Relaxed structures: Fm-3m Co2FeAl(111) on R-3m Bi(0001)

4 cells of Co2FeAl(111) on 3 of Bi(0001), with [1-10] along [10-10]; the film is strained by −1.8% and −1.8% in the plane and +2.0% along its normal. The learned potential PET-MAD placed the film on the substrate, for up to three pairs of terminations. DFT then relaxed up to 6 Å on each side of the interface, with the rest of the substrate held and the rest of the film rigid, and the same atoms of each slab alone.

The interface (16 Al, 18 Bi, 32 Co and 16 Fe atoms), relaxed in r2SCAN+rVV10:
82
Lattice="0 7.8353 0 -6.7855 -3.9176 0 0 0 38.4" pbc="T T F"
Bi -2.268 -1.302 7.053
Bi -4.53 2.616 7.053
Bi -0.006 2.616 7.053
Bi -4.531 0.007 8.653
Bi -0.007 0.007 8.653
Bi -2.269 3.925 8.653
Bi -4.527 -2.613 11.2
Bi -2.265 1.305 11.2
Bi -0.003 5.223 11.2
Bi -6.774 -1.3 12.845
Bi -2.279 -1.296 12.842
Bi -4.529 2.596 12.844
Bi -2.258 3.92 14.867
Bi -4.518 0.005 15.303
Bi -6.763 -3.896 17.137
Bi -3.251 2.079 17.144
Bi -0.158 3.973 17.146
Bi -3.331 5.722 17.144
Co -1.071 1.942 18.847
Co -4.541 3.919 18.848
Co -1.09 5.94 18.847
Co -4.497 0.017 18.907
Fe -6.757 -3.901 19.771
Fe -3.366 -1.944 19.793
Fe -6.759 0.018 19.794
Fe -3.363 1.974 19.794
Co -5.625 -1.938 20.496
Co -2.238 0.016 20.496
Co -5.625 1.971 20.496
Co -2.234 3.935 20.469
Al -4.495 0.017 21.344
Al -1.101 1.972 21.325
Al -4.5 3.934 21.326
Al -1.101 5.897 21.326
Co -6.758 -3.901 22.179
Co -6.762 0.017 22.17
Co -3.362 1.979 22.17
Co -3.363 5.889 22.17
Fe -5.627 -1.942 22.979
Fe -2.234 0.016 22.98
Fe -5.627 1.976 22.979
Fe -2.234 3.934 22.983
Co -4.495 0.017 23.8
Co -1.103 1.977 23.799
Co -4.494 3.935 23.799
Co -1.103 5.892 23.799
Al -6.757 -3.901 24.62
Al -3.364 -1.942 24.62
Al -6.757 0.017 24.62
Al -3.364 1.976 24.62
Co -5.626 -1.942 25.451
Co -2.233 0.017 25.451
Co -5.626 1.976 25.451
Co -2.233 3.935 25.451
Fe -4.495 0.017 26.282
Fe -1.103 1.976 26.282
Fe -4.495 3.935 26.282
Fe -1.103 5.893 26.282
Co -6.757 -3.901 27.113
Co -3.364 -1.942 27.113
Co -6.757 0.017 27.113
Co -3.364 1.976 27.113
Al -5.626 -1.942 27.944
Al -2.233 0.017 27.944
Al -5.626 1.976 27.944
Al -2.233 3.935 27.944
Co -4.495 0.017 28.775
Co -1.103 1.976 28.775
Co -4.495 3.935 28.775
Co -1.103 5.893 28.775
Fe -6.757 -3.901 29.606
Fe -3.364 -1.942 29.606
Fe -6.757 0.017 29.606
Fe -3.364 1.976 29.606
Co -5.626 -1.942 30.437
Co -2.233 0.017 30.437
Co -5.626 1.976 30.437
Co -2.233 3.935 30.437
Al -4.495 0.017 31.268
Al -1.103 1.976 31.268
Al -4.495 3.935 31.268
Al -1.103 5.893 31.268

The strained slab of Fm-3m Co2FeAl(111) alone (16 Al, 32 Co and 16 Fe atoms), relaxed in r2SCAN+rVV10:
64
Lattice="0 7.8353 0 -6.7855 -3.9176 0 0 0 25.6" pbc="T T F"
Co -4.486 0.025 6.676
Co -1.093 1.984 6.676
Co -4.486 3.943 6.676
Co -1.093 5.902 6.676
Fe -6.748 -3.892 7.53
Fe -3.355 -1.934 7.53
Fe -6.748 0.025 7.53
Fe -3.355 1.984 7.53
Co -5.617 -1.933 8.186
Co -2.224 0.025 8.186
Co -5.617 1.984 8.186
Co -2.224 3.943 8.186
Al -4.486 0.025 9.098
Al -1.093 1.984 9.098
Al -4.486 3.943 9.098
Al -1.093 5.902 9.098
Co -6.748 -3.893 9.919
Co -3.356 -1.934 9.919
Co -6.748 0.025 9.919
Co -3.356 1.984 9.919
Fe -5.618 -1.935 10.744
Fe -2.225 0.024 10.744
Fe -5.618 1.983 10.744
Fe -2.225 3.942 10.744
Co -4.487 0.024 11.553
Co -1.094 1.983 11.553
Co -4.487 3.942 11.553
Co -1.094 5.901 11.553
Al -6.749 -3.894 12.385
Al -3.356 -1.935 12.385
Al -6.749 0.024 12.385
Al -3.356 1.983 12.385
Co -5.618 -1.935 13.216
Co -2.225 0.024 13.216
Co -5.618 1.983 13.216
Co -2.225 3.942 13.216
Fe -4.487 0.024 14.047
Fe -1.094 1.983 14.047
Fe -4.487 3.942 14.047
Fe -1.094 5.9 14.047
Co -6.749 -3.894 14.878
Co -3.356 -1.935 14.878
Co -6.749 0.024 14.878
Co -3.356 1.983 14.878
Al -5.618 -1.935 15.709
Al -2.225 0.024 15.709
Al -5.618 1.983 15.709
Al -2.225 3.942 15.709
Co -4.487 0.024 16.54
Co -1.094 1.983 16.54
Co -4.487 3.942 16.54
Co -1.094 5.9 16.54
Fe -6.749 -3.894 17.37
Fe -3.356 -1.935 17.37
Fe -6.749 0.024 17.37
Fe -3.356 1.983 17.37
Co -5.618 -1.935 18.201
Co -2.225 0.024 18.201
Co -5.618 1.983 18.201
Co -2.225 3.942 18.201
Al -4.487 0.024 19.032
Al -1.094 1.983 19.032
Al -4.487 3.942 19.032
Al -1.094 5.9 19.032

The interface (16 Al, 18 Bi, 32 Co and 16 Fe atoms), relaxed in r2SCAN+rVV10:
82
Lattice="0 7.8353 0 -6.7855 -3.9176 0 0 0 38.4" pbc="T T F"
Bi -2.268 -1.302 7.019
Bi -4.53 2.616 7.019
Bi -0.006 2.616 7.019
Bi -4.531 0.007 8.619
Bi -0.007 0.007 8.619
Bi -2.269 3.925 8.619
Bi -4.527 -2.613 11.166
Bi -2.265 1.305 11.166
Bi -0.003 5.223 11.166
Bi -6.784 -1.309 12.802
Bi -2.264 -1.3 12.802
Bi -4.534 2.609 12.801
Bi -4.523 0.003 14.827
Bi -6.776 -3.912 15.281
Bi -5.57 -1.83 17.13
Bi -2.401 0.013 17.131
Bi -5.573 1.837 17.131
Bi -2.261 3.913 17.118
Fe -3.367 1.992 18.982
Fe -6.777 3.92 19.012
Fe -0.029 3.921 18.983
Fe -3.364 5.846 18.983
Co -5.65 -1.966 19.745
Co -2.245 0.001 19.746
Co -5.653 1.967 19.746
Co -2.253 3.919 19.749
Al -4.515 0.001 20.508
Al -1.126 1.964 20.527
Al -4.51 3.917 20.527
Al -1.126 5.873 20.528
Co -6.777 0 21.374
Co -3.385 1.96 21.374
Co -6.777 3.919 21.368
Co -3.385 5.877 21.374
Fe -5.646 -1.957 22.218
Fe -2.256 0.001 22.218
Fe -5.646 1.958 22.218
Fe -2.254 3.918 22.227
Co -4.516 0 23.009
Co -1.122 1.957 23.008
Co -4.518 3.917 23.008
Co -1.122 5.878 23.008
Al -6.779 0 23.861
Al -3.385 1.959 23.861
Al -6.778 3.917 23.862
Al -3.385 5.875 23.861
Co -5.647 -1.96 24.666
Co -2.255 -0.001 24.666
Co -5.647 1.958 24.666
Co -2.255 3.917 24.666
Fe -4.517 -0.001 25.497
Fe -1.124 1.958 25.497
Fe -4.517 3.917 25.497
Fe -1.124 5.875 25.497
Co -6.778 -0.001 26.329
Co -3.386 1.958 26.329
Co -6.778 3.917 26.329
Co -3.386 5.875 26.329
Al -5.647 -1.96 27.16
Al -2.255 -0.001 27.16
Al -5.647 1.958 27.16
Al -2.255 3.917 27.16
Co -4.517 -0.001 27.991
Co -1.124 1.958 27.991
Co -4.517 3.917 27.991
Co -1.124 5.875 27.991
Fe -6.778 -0.001 28.822
Fe -3.386 1.958 28.822
Fe -6.778 3.917 28.822
Fe -3.386 5.875 28.822
Co -5.647 -1.96 29.652
Co -2.255 -0.001 29.652
Co -5.647 1.958 29.652
Co -2.255 3.917 29.652
Al -4.517 -0.001 30.483
Al -1.124 1.958 30.483
Al -4.517 3.917 30.483
Al -1.124 5.875 30.483
Co -6.778 -0.001 31.314
Co -3.386 1.958 31.314
Co -6.778 3.917 31.314
Co -3.386 5.875 31.314

The strained slab of Fm-3m Co2FeAl(111) alone (16 Al, 32 Co and 16 Fe atoms), relaxed in r2SCAN+rVV10:
64
Lattice="0 7.8353 0 -6.7855 -3.9176 0 0 0 25.6" pbc="T T F"
Fe -6.772 0.005 6.735
Fe -3.38 1.964 6.735
Fe -6.772 3.923 6.735
Fe -3.38 5.881 6.735
Co -5.642 -1.955 7.462
Co -2.249 0.004 7.462
Co -5.642 1.963 7.462
Co -2.249 3.922 7.462
Al -4.511 0.004 8.245
Al -1.118 1.963 8.245
Al -4.511 3.922 8.245
Al -1.118 5.88 8.245
Co -6.774 0.003 9.087
Co -3.381 1.962 9.087
Co -6.774 3.921 9.087
Co -3.381 5.88 9.087
Fe -5.643 -1.956 9.939
Fe -2.25 0.003 9.939
Fe -5.643 1.962 9.939
Fe -2.25 3.921 9.939
Co -4.512 0.003 10.733
Co -1.119 1.962 10.733
Co -4.512 3.92 10.733
Co -1.119 5.879 10.733
Al -6.774 0.002 11.576
Al -3.381 1.961 11.576
Al -6.774 3.92 11.576
Al -3.381 5.879 11.576
Co -5.643 -1.957 12.385
Co -2.25 0.002 12.385
Co -5.643 1.961 12.385
Co -2.25 3.92 12.385
Fe -4.512 0.002 13.216
Fe -1.119 1.961 13.216
Fe -4.512 3.92 13.216
Fe -1.119 5.879 13.216
Co -6.774 0.002 14.047
Co -3.381 1.961 14.047
Co -6.774 3.92 14.047
Co -3.381 5.879 14.047
Al -5.643 -1.957 14.878
Al -2.25 0.002 14.878
Al -5.643 1.961 14.878
Al -2.25 3.92 14.878
Co -4.512 0.002 15.709
Co -1.119 1.961 15.709
Co -4.512 3.92 15.709
Co -1.119 5.879 15.709
Fe -6.774 0.002 16.54
Fe -3.381 1.961 16.54
Fe -6.774 3.92 16.54
Fe -3.381 5.879 16.54
Co -5.643 -1.957 17.37
Co -2.25 0.002 17.37
Co -5.643 1.961 17.37
Co -2.25 3.92 17.37
Al -4.512 0.002 18.201
Al -1.119 1.961 18.201
Al -4.512 3.92 18.201
Al -1.119 5.879 18.201
Co -6.774 0.002 19.032
Co -3.381 1.961 19.032
Co -6.774 3.92 19.032
Co -3.381 5.879 19.032

The interface (16 Al, 18 Bi, 32 Co and 16 Fe atoms), relaxed in r2SCAN+rVV10:
82
Lattice="0 7.8353 0 -6.7855 -3.9176 0 0 0 38.4" pbc="T T F"
Bi -2.268 -1.302 6.908
Bi -4.53 2.616 6.908
Bi -0.006 2.616 6.908
Bi -4.531 0.007 8.509
Bi -0.007 0.007 8.509
Bi -2.269 3.925 8.509
Bi -4.527 -2.613 11.055
Bi -2.265 1.305 11.055
Bi -0.003 5.223 11.055
Bi -6.771 -1.307 12.682
Bi -4.542 2.632 12.685
Bi -2.276 6.515 12.681
Bi -4.501 0.144 15.075
Bi -2.124 3.8 15.088
Bi -0.131 7.735 15.089
Bi -4.516 5.21 16.278
Bi -6.776 1.274 16.925
Bi -2.259 1.279 17.121
Al -4.479 1.251 19.043
Al -1.124 3.195 19.045
Al -4.506 5.177 19.02
Al -1.124 7.167 19.041
Co -6.768 1.261 19.703
Co -6.774 -2.656 19.883
Co -3.366 -0.695 19.879
Co -3.372 3.208 19.876
Fe -5.631 -0.701 20.511
Fe -5.633 3.224 20.509
Fe -2.247 5.174 20.51
Fe -2.242 1.26 20.596
Co -4.508 1.261 21.441
Co -1.107 3.222 21.442
Co -4.504 5.178 21.437
Co -1.109 7.131 21.44
Al -6.765 1.259 22.215
Al -6.761 -2.659 22.267
Al -3.375 -0.703 22.265
Al -3.375 3.223 22.264
Co -5.638 -0.692 23.061
Co -2.242 1.26 23.07
Co -5.639 3.211 23.06
Co -2.233 5.176 23.06
Fe -4.507 1.259 23.884
Fe -1.109 3.221 23.884
Fe -4.503 5.176 23.88
Fe -1.109 7.132 23.884
Co -6.765 -2.659 24.702
Co -3.373 -0.7 24.702
Co -6.765 1.258 24.702
Co -3.373 3.217 24.702
Al -5.634 -0.7 25.533
Al -2.242 1.258 25.533
Al -5.634 3.217 25.533
Al -2.242 5.176 25.533
Co -4.503 1.258 26.364
Co -1.111 3.217 26.364
Co -4.503 5.176 26.364
Co -1.111 7.135 26.364
Fe -6.765 -2.659 27.195
Fe -3.373 -0.7 27.195
Fe -6.765 1.258 27.195
Fe -3.373 3.217 27.195
Co -5.634 -0.7 28.026
Co -2.242 1.258 28.026
Co -5.634 3.217 28.026
Co -2.242 5.176 28.026
Al -4.503 1.258 28.857
Al -1.111 3.217 28.857
Al -4.503 5.176 28.857
Al -1.111 7.135 28.857
Co -6.765 -2.659 29.688
Co -3.373 -0.7 29.688
Co -6.765 1.258 29.688
Co -3.373 3.217 29.688
Fe -5.634 -0.7 30.519
Fe -2.242 1.258 30.519
Fe -5.634 3.217 30.519
Fe -2.242 5.176 30.519
Co -4.503 1.258 31.35
Co -1.111 3.217 31.35
Co -4.503 5.176 31.35
Co -1.111 7.135 31.35

The strained slab of Fm-3m Co2FeAl(111) alone (16 Al, 32 Co and 16 Fe atoms), relaxed in r2SCAN+rVV10:
64
Lattice="0 7.8353 0 -6.7855 -3.9176 0 0 0 25.6" pbc="T T F"
Al -4.503 1.249 6.716
Al -1.11 3.208 6.716
Al -4.503 5.167 6.716
Al -1.11 7.126 6.716
Co -6.765 -2.668 7.556
Co -3.372 -0.71 7.556
Co -6.765 1.249 7.556
Co -3.372 3.208 7.556
Fe -5.633 -0.709 8.185
Fe -2.24 1.25 8.185
Fe -5.633 3.209 8.185
Fe -2.24 5.168 8.185
Co -4.502 1.251 9.136
Co -1.109 3.209 9.136
Co -4.502 5.168 9.136
Co -1.109 7.127 9.136
Al -6.764 -2.667 9.94
Al -3.371 -0.708 9.94
Al -6.764 1.25 9.94
Al -3.371 3.209 9.94
Co -5.633 -0.708 10.749
Co -2.24 1.25 10.749
Co -5.633 3.209 10.749
Co -2.24 5.168 10.749
Fe -4.502 1.251 11.563
Fe -1.109 3.209 11.563
Fe -4.502 5.168 11.563
Fe -1.109 7.127 11.563
Co -6.764 -2.666 12.385
Co -3.371 -0.708 12.385
Co -6.764 1.251 12.385
Co -3.371 3.21 12.385
Al -5.633 -0.708 13.216
Al -2.24 1.251 13.216
Al -5.633 3.21 13.216
Al -2.24 5.169 13.216
Co -4.502 1.251 14.047
Co -1.109 3.21 14.047
Co -4.502 5.169 14.047
Co -1.109 7.128 14.047
Fe -6.764 -2.666 14.878
Fe -3.371 -0.708 14.878
Fe -6.764 1.251 14.878
Fe -3.371 3.21 14.878
Co -5.633 -0.708 15.709
Co -2.24 1.251 15.709
Co -5.633 3.21 15.709
Co -2.24 5.169 15.709
Al -4.502 1.251 16.54
Al -1.109 3.21 16.54
Al -4.502 5.169 16.54
Al -1.109 7.128 16.54
Co -6.764 -2.666 17.37
Co -3.371 -0.708 17.37
Co -6.764 1.251 17.37
Co -3.371 3.21 17.37
Fe -5.633 -0.708 18.201
Fe -2.24 1.251 18.201
Fe -5.633 3.21 18.201
Fe -2.24 5.169 18.201
Co -4.502 1.251 19.032
Co -1.109 3.21 19.032
Co -4.502 5.169 19.032
Co -1.109 7.128 19.032
